Relaxed surfaces of CaCdO2 (Pnma)

Miller indices refer to the conventional cell with roughly a = 5.8 Å, b = 3.3 Å, c = 11.3 Å. A slab's termination, or an adsorbate's site, needn't be the most stable one. Unless it was free, the lattice is the bulk crystal's, which may come from another functional.

A (101) slab (8 Ca, 8 Cd and 16 O atoms), relaxed in r2SCAN with the first 12 atoms held:
32
Lattice="3.2816 0 0 0 12.8111 0 0 0 25.456" pbc="T T F"
O 2.461 4.402 11.355
Ca 0.82 8.955 11.367
O 2.461 10.765 11.376
Cd 0.82 12.282 11.664
O 0.82 1.621 12.094
Cd 2.461 6.408 12.703
Cd 0.82 3.748 12.753
O 2.461 8.535 13.362
Cd 2.461 10.685 13.792
Ca 2.461 1.201 14.089
O 0.82 5.754 14.101
O 0.82 12.201 14.08
Cd 2.461 3.975 7.774
O 2.461 5.988 8.298
Cd 2.461 8.11 8.538
O 0.82 9.589 8.827
O 0.82 3.154 8.877
Ca 2.461 11.322 9.117
O 0.82 0.064 9.522
Ca 0.82 5.59 9.98
Ca 2.461 1.89 10.218
O 2.461 7.37 10.701
O 0.82 2.785 14.755
Ca 0.82 8.265 15.238
Ca 2.461 4.566 15.476
O 2.461 10.091 15.934
Ca 0.82 11.645 16.339
O 2.461 0.567 16.629
O 2.461 7.002 16.579
Cd 0.82 2.046 16.918
O 0.82 4.167 17.158
Cd 0.82 6.181 17.682

A (101) slab (8 Ca, 8 Cd and 16 O atoms), relaxed in r2SCAN with the first 11 atoms held:
32
Lattice="3.2816 0 0 0 12.8111 0 0 0 26.1464" pbc="T T F"
O 0.82 1.621 11.436
Cd 2.461 6.408 12.045
Cd 0.82 3.748 12.094
O 2.461 8.535 12.703
Cd 2.461 10.685 13.133
Ca 2.461 1.201 13.43
O 0.82 5.754 13.443
O 0.82 12.201 13.422
O 0.82 2.838 14.089
Ca 0.82 8.111 14.416
Ca 2.461 4.7 14.916
O 2.461 6.131 7.667
Cd 2.461 8.177 7.831
O 0.82 9.72 8.263
Ca 2.461 11.37 8.481
O 0.82 0.243 8.921
Ca 0.82 5.716 9.083
Ca 2.461 1.87 9.808
O 2.461 7.394 10.138
O 2.461 4.179 10.527
Ca 0.82 8.933 10.719
O 2.461 10.794 10.781
Cd 0.82 12.281 11.026
O 2.461 10.249 15.446
O 2.461 7.045 15.714
Ca 0.82 11.84 15.723
O 2.461 0.692 15.93
Cd 0.82 2.203 16.268
O 0.82 4.307 16.521
Cd 2.461 8.908 17.201
Cd 0.82 6.253 17.278
O 0.82 8.104 18.274

A (102) slab (12 Ca, 12 Cd and 24 O atoms), relaxed in r2SCAN with the first 16 atoms held:
48
Lattice="3.2816 0 0 0 16.3155 0 0 0 26.2837" pbc="T T F"
Ca 2.461 4.915 11.588
O 0.82 6.677 11.691
Ca 2.461 8.706 11.883
O 2.461 11.251 12.055
O 0.82 3.196 12.156
Cd 2.461 1.667 12.365
O 2.461 15.807 12.642
Cd 2.461 13.581 12.695
O 0.82 8.849 13.642
Cd 0.82 11.076 13.589
Cd 0.82 6.674 13.918
O 2.461 5.145 14.128
O 0.82 13.406 14.229
Ca 0.82 15.951 14.401
O 2.461 1.664 14.592
Ca 0.82 3.426 14.696
O 0.82 2.492 7.625
Ca 2.461 0.714 7.767
Ca 2.461 4.307 7.968
O 0.82 15.343 8.026
O 2.461 7.276 8.093
Cd 2.461 13.749 8.243
Cd 2.461 9.462 8.527
O 2.461 11.62 8.633
O 0.82 4.639 9.522
Cd 0.82 6.994 9.483
Cd 0.82 2.462 9.898
O 2.461 0.949 10.065
O 0.82 9.29 10.172
Ca 0.82 11.709 10.302
O 2.461 13.839 10.494
Ca 0.82 15.493 10.661
Ca 2.461 9.164 15.623
O 0.82 10.817 15.79
Ca 2.461 12.948 15.982
O 2.461 15.367 16.112
O 0.82 7.392 16.219
Cd 2.461 5.88 16.385
Cd 2.461 1.347 16.801
O 2.461 3.703 16.761
O 0.82 13.037 17.651
Cd 0.82 15.194 17.757
Cd 0.82 10.908 18.041
O 0.82 1.066 18.191
Ca 0.82 4.035 18.315
O 2.461 9.314 18.258
Ca 0.82 7.627 18.517
O 2.461 5.85 18.659

A (011) slab (16 Ca, 16 Cd and 32 O atoms), relaxed in r2SCAN with the first 20 atoms held:
64
Lattice="5.833 0 0 0 11.8689 0 0 0 27.6005" pbc="T T F"
Ca 0.554 1.341 11.886
Ca 2.363 7.276 11.886
Ca 3.47 3.686 12.561
Ca 5.279 9.62 12.561
O 1.531 5.277 13.018
O 1.386 11.211 13.018
Cd 3.5 0.468 13.342
Cd 5.249 6.403 13.342
O 5.055 2 13.783
O 2.138 2.12 13.817
O 3.695 7.935 13.783
O 0.778 8.054 13.817
Cd 0.583 3.652 14.258
Cd 2.333 9.586 14.258
O 4.302 4.778 14.582
O 4.447 10.712 14.582
Ca 0.554 0.434 15.04
Ca 2.363 6.369 15.04
Ca 3.47 2.778 15.714
Ca 5.279 8.713 15.714
O 1.481 3.736 7.874
Cd 0.138 5.223 7.914
O 1.435 9.671 7.874
Cd 2.779 11.157 7.914
O 4.461 0.382 8.327
O 4.288 6.316 8.327
Ca 0.414 1.983 8.719
Ca 2.503 7.917 8.719
Ca 3.092 4.535 9.371
Ca 5.657 10.47 9.371
O 1.441 0.237 9.806
O 1.475 6.171 9.806
Cd 3.445 1.334 10.142
Cd 5.305 7.269 10.142
O 4.96 2.926 10.338
O 3.79 8.86 10.338
O 2.056 2.955 10.849
O 0.861 8.89 10.849
Cd 0.492 4.525 11.079
Cd 2.424 10.46 11.079
O 4.293 5.669 11.438
O 4.456 11.603 11.438
O 1.54 4.385 16.163
O 1.377 10.32 16.163
Cd 5.341 5.529 16.521
Cd 3.409 11.463 16.521
O 4.972 1.164 16.752
O 3.777 7.099 16.752
O 2.043 1.194 17.262
O 0.873 7.129 17.262
Cd 0.528 2.786 17.459
Cd 2.388 8.72 17.459
O 4.358 3.883 17.794
O 4.392 9.818 17.794
Ca 2.741 5.519 18.23
Ca 0.176 11.453 18.23
Ca 3.33 2.137 18.881
Ca 5.419 8.071 18.881
O 1.545 3.738 19.273
O 1.372 9.673 19.273
O 4.398 0.384 19.726
Cd 5.695 4.831 19.687
O 4.352 6.318 19.726
Cd 3.054 10.766 19.687

A (015) slab (24 Ca, 24 Cd and 48 O atoms), relaxed in r2SCAN with the first 40 atoms held:
96
Lattice="5.833 0 0 0 19.9832 0 0 0 26.1568" pbc="T T F"
Ca 0.554 8.341 11.14
Ca 2.363 18.333 11.14
O 3.695 0.358 11.154
O 5.055 10.349 11.154
O 0.778 0.429 11.256
Ca 5.279 2.437 11.27
O 2.138 10.42 11.256
Ca 3.47 12.428 11.27
O 4.447 4.702 11.654
Cd 3.5 6.745 11.718
O 4.302 14.694 11.654
Cd 5.249 16.737 11.718
Cd 2.333 1.339 12.565
O 1.386 3.382 12.629
Cd 0.583 11.33 12.565
O 1.531 13.373 12.629
Ca 0.554 5.647 13.013
O 5.055 7.655 13.027
Ca 2.363 15.639 13.013
O 3.695 17.647 13.027
O 2.138 7.726 13.129
Ca 3.47 9.734 13.143
O 0.778 17.717 13.129
Ca 5.279 19.725 13.143
O 4.447 2.007 13.527
O 4.302 11.999 13.527
Cd 3.5 4.05 13.592
Cd 5.249 14.042 13.592
Cd 0.583 8.636 14.438
Cd 2.333 18.627 14.438
O 1.386 0.687 14.503
O 1.531 10.679 14.503
Ca 0.554 2.952 14.887
O 5.055 4.96 14.901
Ca 2.363 12.944 14.887
O 3.695 14.952 14.901
O 2.138 5.031 15.002
Ca 3.47 7.039 15.016
O 0.778 15.023 15.002
Ca 5.279 17.031 15.016
O 0.505 6.125 7.683
Ca 5.455 8.135 7.741
O 2.411 16.117 7.683
Ca 3.294 18.127 7.741
O 4.192 0.233 7.936
O 4.557 10.225 7.936
Cd 5.207 2.042 8.098
Cd 3.542 12.034 8.098
Cd 2.203 6.747 8.69
Cd 0.714 16.739 8.69
O 1.301 8.881 8.972
O 1.615 18.873 8.972
Ca 2.408 1.115 9.364
O 0.814 2.919 9.353
O 3.837 3.087 9.415
Ca 5.377 5.063 9.411
Ca 0.508 11.107 9.364
O 2.102 12.91 9.353
O 4.913 13.078 9.415
Ca 3.373 15.054 9.411
O 4.156 7.276 9.53
O 4.593 17.268 9.53
Cd 3.39 9.475 9.736
Cd 5.36 19.467 9.736
Cd 2.339 4.058 10.606
Cd 0.578 14.049 10.606
O 1.358 6.062 10.77
O 1.559 16.054 10.77
O 4.274 9.318 15.387
O 4.475 19.31 15.387
Cd 3.494 1.331 15.55
Cd 5.255 11.323 15.55
Cd 0.473 5.905 16.421
Cd 2.443 15.897 16.421
O 1.24 8.104 16.627
O 1.677 18.096 16.627
Ca 0.456 0.326 16.745
O 1.996 2.302 16.742
Ca 2.46 10.318 16.745
O 0.92 12.294 16.742
O 5.018 2.471 16.804
Ca 3.425 4.274 16.793
O 3.731 12.462 16.804
Ca 5.325 14.265 16.793
O 4.217 6.5 17.185
O 4.532 16.491 17.185
Cd 5.119 8.633 17.467
Cd 3.63 18.625 17.467
Cd 0.626 3.347 18.059
Cd 2.29 13.338 18.059
O 1.641 5.156 18.221
O 1.276 15.147 18.221
Ca 2.539 7.246 18.416
Ca 0.378 17.237 18.416
O 3.421 9.256 18.474
O 5.328 19.247 18.474
